Relaxed structures: amorphous Si64Y28Ti8 oxynitride with 17% N

A learned potential made each cell by melting and quenching, and set its density. DFT then relaxed only the atoms.

A cell of the glass (N8O42Si19Ti2Y8), relaxed in r2SCAN:
79
Lattice="10.2219 0 0 0 10.2219 0 0 0 10.2219" pbc="T T T"
Si 4.966 2.105 0.035
Si 3.89 7.009 0.039
Si 0.097 1.782 0.197
O 6.574 2.043 0.329
O 4.287 3.527 0.447
O 5.422 6.678 0.691
O 4.304 0.83 0.836
O 3.466 8.491 0.764
O 3.005 5.953 0.965
O 9.809 5.598 1.158
Y 1.231 7.489 1.58
Si 4.34 9.626 1.58
O 5.876 9.061 1.686
O 7.811 7.191 1.813
O 0.127 1.763 1.863
O 7.36 4.547 1.875
Si 6.217 7.487 1.897
Y 7.817 2.458 2.069
Si 8.441 5.717 2.127
Y 4.686 4.794 2.26
O 0.739 9.405 2.422
Si 0.538 0.625 2.992
O 3.768 9.665 3.087
O 5.609 2.803 3.155
O 5.619 6.823 3.256
O 1.572 6.708 3.583
O 1.91 1.181 3.725
O 8.743 5.651 3.764
O 9.489 0.85 4.009
O 3.264 4.708 4
O 6.726 0.724 4.268
Si 3.042 0.129 4.381
Si 5.552 1.843 4.446
O 8.384 3.149 4.369
Si 2.452 5.992 4.68
Si 8.245 4.69 4.986
N 4.09 1.286 5.11
Si 9.322 1.987 5.177
O 6.569 4.9 5.281
Y 2.474 3.031 5.4
Y 5.63 7.267 5.531
O 2.411 9.447 5.499
O 0.438 2.684 5.557
O 3.464 6.917 5.558
O 8.123 8.691 5.554
O 6.015 2.507 5.919
O 1.564 5.184 5.927
Ti 7.168 10.159 5.942
O 5.416 9.373 6.062
O 8.497 1.364 6.422
Si 5.763 3.998 6.467
N 8.982 4.785 6.531
O 4.231 4.294 6.731
N 0.047 7.201 6.883
Si 8.696 7.844 6.91
Si 0.303 5.531 7.015
N 7.288 6.874 7.122
Ti 4.667 0.77 7.165
Y 2.252 8.115 7.233
O 2.486 2.106 7.391
O 6.442 0.526 7.661
Si 7.809 5.419 7.712
O 6.691 4.173 7.809
O 8.703 9.033 8.044
O 0.906 10.027 8.017
O 3.375 10.084 8.204
Si 2.069 0.907 8.369
O 4.768 2.05 8.645
N 0.806 4.966 8.601
Y 7.874 1.892 8.667
N 3.582 6.758 8.658
Y 3.103 4.556 8.791
Si 9.911 9.437 9.074
O 8.436 5.478 9.192
N 9.299 0.586 9.839
O 1.637 1.607 9.801
Si 9.793 4.782 9.791
O 0.413 8.272 9.889
N 9.403 3.174 10.14

A cell of the glass (N9O42Si19Ti2Y9), relaxed in r2SCAN:
81
Lattice="10.3169 0 0 0 10.3169 0 0 0 10.3169" pbc="T T T"
Si 1.356 1.675 0.212
O 0.83 0.149 0.341
Si 7.227 8.544 0.32
O 1.964 4.671 0.378
O 10.243 2.513 0.494
O 10.157 6.456 0.569
Si 8.607 6.057 0.911
O 8.655 9.204 0.93
O 8.255 4.439 1.035
N 2.645 2.158 1.253
Y 6.131 3.361 1.345
Y 0.472 8.528 1.292
O 5.935 8.667 1.375
Si 2.544 3.843 1.668
O 3.538 9.844 1.884
O 4.067 4.577 1.957
Si 4.616 8.696 2.333
Si 3.411 1.097 2.441
O 3.948 7.177 2.42
O 8.499 6.46 2.536
Y 9.519 3.262 2.655
N 4.87 1.87 2.75
O 1.487 3.942 2.912
O 7.297 2.716 3.124
Si 4.39 5.77 3.166
O 0.698 9.252 3.25
O 6.044 5.883 3.385
O 2.34 1.014 3.696
Si 7.47 6.68 3.752
O 10.103 1.478 3.902
Si 6.071 1.899 3.906
O 4.927 9.08 3.867
O 7.32 8.261 3.965
Si 0.91 0.271 4.12
O 6.702 0.498 4.43
O 3.581 5.195 4.396
Si 6.307 9.277 4.701
O 9.315 3.913 4.839
Y 2.069 3.828 5.097
O 8.223 6.232 5.13
O 5.724 2.661 5.323
O 0.685 5.774 5.454
Si 9.448 5.296 5.694
N 0.899 10.2 5.812
Y 9.012 1.947 5.979
O 3.607 7.485 6.001
O 8.483 10.143 6.02
O 6 8.759 6.218
N 3.216 1.868 6.364
Y 1.583 7.547 6.482
Si 4.782 2.424 6.67
O 0.66 2.834 6.726
Si 9.827 9.724 6.755
Si 4.932 7.659 6.869
Ti 1.804 1.148 7.231
O 4.49 3.966 7.204
O 9.175 5.271 7.309
N 5.904 6.335 7.276
O 9.856 8.18 7.252
N 5.818 1.647 7.831
Y 7.872 7.202 7.925
O 9.98 0.48 7.982
Si 5.231 5.078 8.13
O 2.302 9.74 8.06
O 8.446 2.697 8.222
O 1.617 5.915 8.226
O 4.428 8.222 8.317
Si 6.896 2.679 8.729
Y 0.18 3.895 8.653
O 1.687 2.137 9
O 6.336 4.192 9.015
Si 3.384 9.159 9.094
Si 5.882 0.484 9.206
N 7.015 9.511 9.22
O 4.183 5.572 9.294
O 4.349 0.056 9.649
Ti 2.547 6.149 9.697
Y 8.903 0.64 9.874
O 2.574 8.065 10.099
N 6.738 1.745 10.172
N 7.575 6.934 10.194

A cell of the glass (N8O42Si18Ti3Y8), relaxed in r2SCAN:
79
Lattice="10.1985 0 0 0 10.1985 0 0 0 10.1985" pbc="T T T"
O 4.627 7.744 0.292
O 7.776 1.302 0.422
Si 5.602 9.004 0.498
Si 3.239 0.487 0.944
N 3.017 2.182 1.008
O 6.801 5.518 1.193
O 6.95 8.289 1.163
O 0.067 2.404 1.262
Ti 6.122 1.646 1.365
N 4.945 0.056 1.502
O 1.089 5.146 1.531
Si 9.618 5.263 1.486
O 9.521 9.776 1.455
N 9.132 6.923 1.574
N 5.343 3.314 1.844
Si 7.448 6.858 1.847
Ti 9.13 1.323 1.928
O 2.379 9.943 2.109
Si 3.72 3.044 2.249
Y 0.744 8.644 2.614
O 7.355 1.99 2.695
O 2.395 7.173 2.682
O 3.185 4.48 2.815
Si 2.038 5.633 2.796
N 9.021 4.582 2.991
Y 6.849 4.058 3.324
O 6.918 6.73 3.408
O 3.667 2.032 3.599
O 9.607 1.19 3.761
Y 3.688 9.777 3.925
O 1.134 5.491 4.159
Si 9.895 4.803 4.421
O 5.246 8.5 4.521
O 1.609 9.513 4.656
Si 6.34 7.405 4.793
Si 9.405 1.948 5.143
Si 3.872 2.371 5.175
O 5.374 3.072 5.286
O 10.12 3.422 5.276
O 7.827 2.539 5.395
O 9.166 5.749 5.641
O 5.811 6.081 5.59
O 7.593 7.938 5.677
O 3.882 0.905 5.838
O 2.686 3.267 5.777
O 10.098 8.257 5.985
Si 0.799 9.621 6.052
N 10.054 0.869 6.31
Si 8.903 7.253 6.336
Si 6.591 2.808 6.452
O 3.813 5.204 6.927
Si 5.422 5.448 7.035
O 6.244 1.419 7.225
Si 2.688 4.061 7.22
N 6.537 4.207 7.439
O 1.741 9.519 7.383
O 1.244 4.495 7.806
O 8.787 6.9 7.914
Si 9.786 1.259 7.972
Y 9.195 4.642 7.971
Y 4.106 1.08 8.097
O 8.585 2.407 8.067
O 3.357 3.066 8.324
O 5.452 6.392 8.411
O 3.016 7.563 8.433
O 8.869 0.001 8.557
O 0.849 1.732 8.775
Ti 7.217 1.031 8.891
Si 2.123 8.879 8.871
Si 4.079 6.765 9.322
O 6.213 9.629 9.284
O 5.726 2.081 9.637
N 3.108 10.031 9.604
O 0.89 8.361 9.743
Y 5.567 4.311 9.928
Y 9.014 8.401 9.884
Y 1.475 3.362 10.041
O 3.666 5.351 9.964
O 9.413 4.675 10.142

A cell of the glass (N9O42Si19Ti2Y9), relaxed in r2SCAN:
81
Lattice="10.3169 0 0 0 10.3169 0 0 0 10.3169" pbc="T T T"
Si 10.013 6.683 0.22
O 6.006 3.438 0.384
O 8.625 0.248 0.511
N 8.823 7.806 0.845
O 4.676 0.033 0.921
N 6.812 5.77 0.893
Si 4.918 8.782 0.882
O 3.989 5.061 1.088
Si 5.63 4.697 1.328
O 0.741 6.406 1.398
O 6.336 8.378 1.582
Si 7.412 7.156 1.677
Ti 1.622 1.95 1.776
O 3.763 7.874 1.755
O 10.3 2.312 1.88
O 7.192 2.464 2.606
O 2.729 3.248 2.568
Y 8.712 0.984 2.655
Si 3.578 4.587 2.671
O 1.818 0.473 2.864
N 5.283 4.384 3.01
O 7.894 6.84 3.182
O 2.861 5.88 3.3
Si 3.519 7.391 3.327
Y 10.128 7.458 3.339
Si 6.351 3.222 3.694
O 4.278 10.176 3.688
O 2.303 8.392 3.805
Si 2.674 10.027 4.024
O 6.97 0.015 4.129
O 4.851 7.365 4.145
N 9.451 9.496 4.164
O 5.418 2.128 4.515
Si 5.475 0.451 4.589
O 7.355 4.067 4.738
O 10.25 5.933 4.745
O 9.251 2.217 4.763
Y 6.439 6.314 5.014
Si 8.057 9.462 5.141
N 2.32 0.225 5.559
Si 8.426 3.219 5.74
O 7.234 8.207 5.689
Y 0.102 0.662 5.784
O 5.296 0.226 6.16
O 4.988 4.544 6.243
Si 0.157 5.489 6.249
O 1.707 5.019 6.537
O 8.431 10.279 6.525
N 9.469 4.166 6.746
Y 5.143 2.401 6.847
O 7.434 2.451 6.755
Si 2.528 9.598 6.95
O 3.564 8.435 7.077
O 0.969 9.004 7.106
O 5.784 6.764 7.152
O 9.972 6.781 7.173
Si 5.04 5.426 7.611
Y 5.614 8.822 7.636
Si 2.405 4.395 7.908
N 0.317 1.809 7.967
N 3.07 2.814 7.997
Si 0.108 8.035 8.05
Si 10.033 3.399 8.231
O 2.633 0.232 8.304
Y 8.019 1.038 8.45
O 6.317 4.703 8.451
N 3.579 5.487 8.472
O 5.831 1.331 8.625
Si 1.914 1.684 8.585
O 0.977 4.299 8.842
O 9.44 9.05 8.826
O 8.713 3.141 9.219
O 7.058 9.254 9.274
O 0.802 7.341 9.401
Ti 7.522 4.57 9.746
O 9.072 5.628 9.756
O 4.575 8.108 9.76
Si 8.409 9.127 10.136
Y 4.536 1.814 10.151
Y 2.921 6.733 10.158
O 2.138 1.759 10.281

A cell of the glass (N9O41Si19Ti3Y7), relaxed in r2SCAN:
79
Lattice="10.1898 0 0 0 10.1898 0 0 0 10.1898" pbc="T T T"
Si 1.413 1.136 0.092
N 5.733 4.665 0.148
Si 8.744 1.655 0.326
O 3.516 6.237 0.418
Si 9.717 9.035 0.362
N 8.402 10.148 0.444
O 5.871 0.636 0.469
O 2.802 0.862 0.856
N 0.164 2.065 0.895
Ti 4.478 7.727 1.111
Si 0.628 3.734 1.238
O 7.787 2.606 1.267
O 6.364 8.305 1.267
Si 6.873 9.9 1.288
Si 5.638 4.791 1.809
O 9.937 8.471 1.859
N 9.546 4.572 2.036
Si 3.003 0.257 2.345
O 5.197 6.3 2.26
O 1.792 3.689 2.359
Si 8.228 3.572 2.487
N 3.606 8.803 2.522
O 4.546 3.887 2.706
O 6.974 4.561 2.716
O 4.113 1.269 2.947
O 7.105 10.063 2.889
O 1.143 6.534 3.014
N 1.517 0.22 3.177
Si 9.977 5.675 3.328
Y 6.892 7.582 3.433
Ti 0.845 8.679 3.357
O 8.66 2.629 3.713
Y 2.911 5.345 3.679
Si 4.408 2.603 3.753
O 8.737 6.543 3.79
Y 0.784 2.329 4.033
Si 3.856 8.448 4.214
O 4.83 7.234 4.477
O 3.105 3.124 4.648
O 0.336 4.695 4.612
Y 7.443 1.005 4.761
O 5.621 2.422 4.79
O 2.333 7.964 4.786
O 10.098 9.019 4.877
O 4.167 9.784 5.09
O 7.007 8.837 5.17
O 9.729 1.269 5.539
O 2.814 5.708 5.894
Si 0.309 10.143 6.021
O 1.892 0.373 6.104
Si 2.286 7.177 6.328
Ti 0.169 5.103 6.509
Si 3.363 9.98 6.51
Si 7.182 8.89 6.745
Y 4.117 3.177 6.776
O 7.457 0.288 6.959
N 0.716 6.922 7.009
N 3.253 8.349 7.187
O 4.146 0.939 7.335
O 1.194 3.814 7.302
O 8.813 4.948 7.253
O 8.253 7.791 7.257
O 10.169 9.502 7.458
O 6.006 3.053 7.715
O 5.863 8.722 7.712
Si 9.779 7.961 7.807
Si 4.537 7.925 8.243
O 4.863 6.339 8.357
Y 6.128 1.001 8.564
N 3.422 4.109 8.726
Si 1.843 3.624 8.792
Y 7.418 4.155 8.774
O 1.756 1.992 8.961
O 8.255 2.179 9.065
O 9.621 7.835 9.436
Si 4.319 5.256 9.547
O 4.283 8.579 9.701
O 0.966 4.363 9.964
O 0.802 9.874 10.005

A cell of the glass (N8O42Si19Ti2Y8), relaxed in r2SCAN:
79
Lattice="10.2219 0 0 0 10.2219 0 0 0 10.2219" pbc="T T T"
O 0.198 2.266 0.21
N 3.661 5.897 0.206
Si 5.379 6.184 0.208
N 0.97 6.925 0.159
O 5.583 2.203 0.257
Si 2.63 7.26 0.324
Si 6.936 8.64 0.447
Si 0.229 3.871 0.476
Y 6.928 3.826 0.829
Si 3.219 4.307 0.766
O 8.258 7.803 0.781
Ti 10.022 8.265 0.883
N 1.649 4.227 1.415
O 9.176 4.415 1.433
O 6.073 5.901 1.632
O 2.995 8.031 1.716
O 6.249 9.133 1.808
O 2.66 0.368 1.901
O 4.382 3.929 1.869
O 0.601 8.837 2.417
Y 4.22 1.857 2.583
Si 2.18 9.176 2.567
O 6.971 1.193 2.756
Si 8.988 4.664 3.11
Si 1.792 4.249 3.194
Si 6.736 9.824 3.164
N 7.568 3.775 3.38
O 8.815 6.284 3.388
O 2.695 5.511 3.599
Y 4.891 5.732 3.597
O 2.64 2.912 3.691
O 0.22 4.215 3.709
N 8.05 9.07 3.938
Si 7.095 2.321 4.037
O 5.301 9.835 3.992
O 2.464 9.108 4.149
Si 8.047 7.355 4.376
N 5.472 2.154 4.64
O 6.575 6.817 4.712
O 8.159 1.47 5.006
Si 5.123 0.612 5.296
Ti 9.025 10.164 5.309
N 0.658 0.567 5.533
Si 2.147 9.912 5.523
O 3.479 0.701 5.633
O 4.816 4.942 5.552
O 9.008 7.544 5.724
Y 3.704 3.208 5.921
O 5.925 0.102 6.545
O 1.71 3.008 6.59
O 2.24 8.824 6.731
Si 0.694 1.836 6.806
Y 6.111 5.69 7.086
O 8.773 9.646 7.139
O 8.108 4.828 7.21
Si 8.564 7.991 7.238
O 9.449 2.498 7.274
O 4.322 7.324 7.37
O 7.036 7.697 7.574
Si 2.792 7.647 7.702
O 4.865 3.008 7.825
O 1.75 6.41 7.828
O 0.915 0.903 8.114
Si 8.915 3.85 8.151
Y 5.353 9.202 8.213
O 9.561 7.313 8.314
Si 0.466 6.267 8.859
O 4.005 0.729 9.005
Y 8.957 0.935 9.022
N 10.175 4.652 9.122
Si 4.578 2.254 9.202
O 8.06 3.013 9.283
O 2.926 8.31 9.26
O 6.078 5.179 9.394
O 7.15 9.817 9.591
O 3.212 3.014 9.921
Y 1.931 0.869 9.966
O 5.692 7.751 10.029
O 0.045 9.743 10.175
